Relaxed crystal structures

TiPd3Si3 (P63/mmc), relaxed in r2SCAN:
{"group": "P6_3/mmc", "cell": {"a": 4.196, "c": 15.36}, "sites": [["Ti", "2a", 0, 0, 0], ["Pd", "2c", "1/3", "2/3", 0.25], ["Pd", "4f", "1/3", "2/3", 0.6], ["Si", "2d", "1/3", "2/3", 0.75], ["Si", "4f", "1/3", "2/3", 0.0847]]}

TiPd3Si3 (Cmcm), relaxed in r2SCAN:
{"group": "Cmcm", "cell": {"a": 3.682, "b": 15.823, "c": 6.953}, "sites": [["Ti", "4c", 0, 0.9928, 0.25], ["Pd", "4c", 0, 0.3458, 0.25], ["Pd", "8f", 0, 0.1762, 0.0534], ["Si", "4c", 0, 0.7401, 0.25], ["Si", "8f", 0, 0.571, 0.0366]]}

TiPd3Si3 (Pnma), relaxed in r2SCAN:
{"group": "Pnma", "cell": {"a": 6.211, "b": 3.582, "c": 19.042}, "sites": [["Ti", "4c", 0.5135, 0.25, 0.7657], ["Pd", "4c", 0.1819, 0.25, 0.8694], ["Pd", "4c", 0.8157, 0.75, 0.8498], ["Pd", "4c", 0.3101, 0.25, 0.0064], ["Si", "4c", 0.2427, 0.75, 0.7849], ["Si", "4c", 0.5806, 0.25, 0.9039], ["Si", "4c", 0.0676, 0.75, 0.9507]]}

TiPd3Si3 (P21/m), no spin, relaxed in r2SCAN:
{"group": "P2_1/m", "cell": {"a": 6.19, "b": 3.627, "c": 37.166, "beta": 89.84}, "sites": [["Ti", "2e", 0.4671, 0.75, 0.0355], ["Ti", "2e", 0.9614, 0.75, 0.067], ["Ti", "2e", 0.0269, 0.25, 0.139], ["Ti", "2e", 0.529, 0.25, 0.1638], ["Pd", "2e", 0.1465, 0.25, 0.0136], ["Pd", "2e", 0.6482, 0.25, 0.0884], ["Pd", "2e", 0.352, 0.75, 0.113], ["Pd", "2e", 0.8282, 0.75, 0.2014], ["Pd", "2e", 0.1812, 0.25, 0.2137], ["Pd", "2e", 0.6981, 0.75, 0.2785], ["Pd", "2e", 0.3185, 0.25, 0.2827], ["Pd", "2e", 0.1935, 0.25, 0.3543], ["Pd", "2e", 0.8084, 0.75, 0.353], ["Pd", "2e", 0.3103, 0.25, 0.4271], ["Pd", "2e", 0.693, 0.75, 0.4266], ["Pd", "2e", 0.1916, 0.25, 0.5002], ["Si", "2e", 0.7555, 0.25, 0.0258], ["Si", "2e", 0.2493, 0.25, 0.076], ["Si", "2e", 0.7458, 0.75, 0.1309], ["Si", "2e", 0.236, 0.75, 0.1745], ["Si", "2e", 0.5922, 0.25, 0.2321], ["Si", "2e", 0.0724, 0.75, 0.2554], ["Si", "2e", 0.9272, 0.25, 0.3058], ["Si", "2e", 0.4272, 0.75, 0.3274], ["Si", "2e", 0.5796, 0.25, 0.3793], ["Si", "2e", 0.0786, 0.75, 0.4009], ["Si", "2e", 0.9238, 0.25, 0.4524], ["Si", "2e", 0.4228, 0.75, 0.4742]]}

TiPd3Si3 (Pnma), relaxed in r2SCAN:
{"group": "Pnma", "cell": {"a": 12.982, "b": 2.976, "c": 10.898}, "sites": [["Ti", "4c", 0.2718, 0.25, 0.5806], ["Pd", "4c", 0.0306, 0.25, 0.1691], ["Pd", "4c", 0.0776, 0.25, 0.4383], ["Pd", "4c", 0.3078, 0.25, 0.3146], ["Si", "4c", 0.3456, 0.25, 0.7933], ["Si", "4c", 0.0891, 0.25, 0.9527], ["Si", "4c", 0.3963, 0.25, 0.122]]}

Pd4Si3 (Pnma), no spin, relaxed in r2SCAN:
{"group": "Pnma", "cell": {"a": 11.866, "b": 3.329, "c": 10.629}, "sites": [["Pd", "4c", 0.2722, 0.25, 0.5944], ["Pd", "4c", 0.0337, 0.25, 0.1637], ["Pd", "4c", 0.0767, 0.25, 0.4353], ["Pd", "4c", 0.3004, 0.25, 0.3195], ["Si", "4c", 0.358, 0.25, 0.7947], ["Si", "4c", 0.0978, 0.25, 0.9478], ["Si", "4c", 0.3793, 0.25, 0.1108]]}

TiPd3Si3 (Pm), relaxed in r2SCAN:
{"group": "Pm", "cell": {"a": 10.892, "b": 3.526, "c": 16.449, "beta": 102.19}, "sites": [["Ti", "1a", 0.209, 0, 0.127], ["Ti", "1a", 0.8786, 0, 0.1297], ["Ti", "1a", 0.542, 0, 0.1236], ["Ti", "1b", 0.2963, 0.5, 0.8763], ["Ti", "1b", 0.6208, 0.5, 0.8803], ["Ti", "1b", 0.976, 0.5, 0.8835], ["Pd", "1b", 0.5678, 0.5, 0.2536], ["Pd", "1b", 0.2987, 0.5, 0.2811], ["Pd", "1b", 0.9183, 0.5, 0.2847], ["Pd", "1a", 0.1116, 0, 0.2952], ["Pd", "1a", 0.4916, 0, 0.3609], ["Pd", "1a", 0.751, 0, 0.3373], ["Pd", "1b", 0.1519, 0.5, 0.4407], ["Pd", "1b", 0.4863, 0.5, 0.4959], ["Pd", "1b", 0.8761, 0.5, 0.4676], ["Pd", "1a", 0.6915, 0, 0.5074], ["Pd", "1a", 0.3217, 0, 0.5506], ["Pd", "1a", 0.0609, 0, 0.5515], ["Pd", "1b", 0.7281, 0.5, 0.6436], ["Pd", "1b", 0.4342, 0.5, 0.6839], ["Pd", "1b", 0.032, 0.5, 0.6824], ["Pd", "1a", 0.2434, 0, 0.718], ["Pd", "1a", 0.6291, 0, 0.7517], ["Pd", "1a", 0.8884, 0, 0.7558], ["Si", "1a", 0.0072, 0, 0.0083], ["Si", "1a", 0.3348, 0, 0.0002], ["Si", "1a", 0.6719, 0, 0.0063], ["Si", "1b", 0.1737, 0.5, 0.0034], ["Si", "1b", 0.4997, 0.5, 0.0009], ["Si", "1b", 0.8388, 0.5, 0.0064], ["Si", "1b", 0.0714, 0.5, 0.1916], ["Si", "1b", 0.3807, 0.5, 0.1563], ["Si", "1b", 0.7301, 0.5, 0.1818], ["Si", "1b", 0.6472, 0.5, 0.4039], ["Si", "1a", 0.3009, 0, 0.4013], ["Si", "1a", 0.9763, 0, 0.3976], ["Si", "1b", 0.2098, 0.5, 0.6073], ["Si", "1a", 0.5481, 0, 0.6045], ["Si", "1a", 0.8795, 0, 0.6087], ["Si", "1a", 0.4437, 0, 0.8107], ["Si", "1a", 0.11, 0, 0.8165], ["Si", "1a", 0.794, 0, 0.8713]]}

TiPd3Si3 (Immm), relaxed in r2SCAN:
{"group": "Immm", "cell": {"a": 3.615, "b": 15.933, "c": 7.107}, "sites": [["Ti", "2a", 0, 0, 0], ["Ti", "2c", 0.5, 0.5, 0], ["Pd", "4g", 0, 0.6544, 0], ["Pd", "8l", 0, 0.1781, 0.1963], ["Si", "4h", 0, 0.7387, 0.5], ["Si", "8l", 0, 0.5714, 0.7274]]}

TiPd3Si3 (P-62m), relaxed in r2SCAN:
{"group": "P-62m", "cell": {"a": 6.442, "c": 24.909}, "sites": [["Ti", "3f", 0.6122, 0, 0], ["Ti", "6i", 0.5988, 0, 0.1378], ["Pd", "6i", 0.2617, 0, 0.2142], ["Pd", "6i", 0.6075, 0, 0.2865], ["Pd", "6i", 0.2648, 0, 0.3583], ["Pd", "6i", 0.6062, 0, 0.4294], ["Pd", "3g", 0.2634, 0, 0.5], ["Si", "1a", 0, 0, 0], ["Si", "2e", 0, 0, 0.1454], ["Si", "2e", 0, 0, 0.2875], ["Si", "2e", 0, 0, 0.4291], ["Si", "6i", 0.2668, 0, 0.0736], ["Si", "4h", "1/3", "2/3", 0.0691], ["Si", "4h", "1/3", "2/3", 0.2187], ["Si", "4h", "1/3", "2/3", 0.3591], ["Si", "2d", "1/3", "2/3", 0.5]]}

TiPd3Si3 (C2/c), relaxed in r2SCAN:
{"group": "C2/c", "cell": {"a": 10.133, "b": 10.134, "c": 16.13, "beta": 99.05}, "sites": [["Ti", "4e", 0, 0.8124, 0.25], ["Ti", "4e", 0, 0.3128, 0.25], ["Ti", "8f", 0.2485, 0.0623, 0.2445], ["Pd", "8f", 0.9458, 0.9119, 0.4241], ["Pd", "8f", 0.1428, 0.7148, 0.4241], ["Pd", "8f", 0.1965, 0.159, 0.4307], ["Pd", "8f", 0.3917, 0.9638, 0.4307], ["Pd", "8f", 0.916, 0.19, 0.4042], ["Pd", "8f", 0.6608, 0.9347, 0.4043], ["Si", "8f", 0.0349, 0.0536, 0.3209], ["Si", "8f", 0.7762, 0.7955, 0.3214], ["Si", "8f", 0.259, 0.8295, 0.3207], ["Si", "8f", 0.0011, 0.5705, 0.3212], ["Si", "8f", 0.1839, 0.936, 0.4913], ["Si", "8f", 0.9356, 0.689, 0.4866]]}

TiPd3Si3 (P21/m), relaxed in r2SCAN:
{"group": "P2_1/m", "cell": {"a": 11.267, "b": 3.727, "c": 10.079, "beta": 87.79}, "sites": [["Ti", "2e", 0.0236, 0.25, 0.1331], ["Ti", "2e", 0.7981, 0.25, 0.9513], ["Pd", "2e", 0.5155, 0.25, 0.3869], ["Pd", "2e", 0.2914, 0.25, 0.5507], ["Pd", "2e", 0.069, 0.25, 0.4248], ["Pd", "2e", 0.5513, 0.25, 0.0915], ["Pd", "2e", 0.2816, 0.25, 0.2619], ["Pd", "2e", 0.7589, 0.25, 0.2304], ["Si", "2e", 0.3986, 0.25, 0.7553], ["Si", "2e", 0.8773, 0.25, 0.7151], ["Si", "2e", 0.1327, 0.25, 0.8926], ["Si", "2e", 0.635, 0.25, 0.606], ["Si", "2e", 0.3479, 0.25, 0.024], ["Si", "2e", 0.8618, 0.25, 0.4249]]}

PdSi (Pnma), no spin, relaxed in r2SCAN:
{"group": "Pnma", "cell": {"a": 5.583, "b": 3.45, "c": 6.132}, "sites": [["Pd", "4c", 0.0029, 0.25, 0.1912], ["Si", "4c", 0.1761, 0.25, 0.5723]]}

TiPd3Si3 (Cmc21), relaxed in r2SCAN:
{"group": "Cmc2_1", "cell": {"a": 3.555, "b": 53.1, "c": 6.412}, "sites": [["Ti", "4a", 0, 0.1666, 0], ["Ti", "4a", 0, 0.1933, 0.4563], ["Ti", "4a", 0, 0.2234, 0.949], ["Pd", "4a", 0, 0.0247, 0.8773], ["Pd", "4a", 0, 0.0561, 0.4863], ["Pd", "4a", 0, 0.0813, 0.9681], ["Pd", "4a", 0, 0.1234, 0.3705], ["Pd", "4a", 0, 0.3486, 0.1482], ["Pd", "4a", 0, 0.377, 0.5219], ["Pd", "4a", 0, 0.4055, 0.1277], ["Pd", "4a", 0, 0.4545, 0.6552], ["Pd", "4a", 0, 0.4873, 0.0467], ["Si", "4a", 0, 0.0173, 0.2613], ["Si", "4a", 0, 0.122, 0.7614], ["Si", "4a", 0, 0.2405, 0.3392], ["Si", "4a", 0, 0.2713, 0.0743], ["Si", "4a", 0, 0.3007, 0.6606], ["Si", "4a", 0, 0.3079, 0.2906], ["Si", "4a", 0, 0.3429, 0.7838], ["Si", "4a", 0, 0.4117, 0.7622], ["Si", "4a", 0, 0.4473, 0.2654]]}
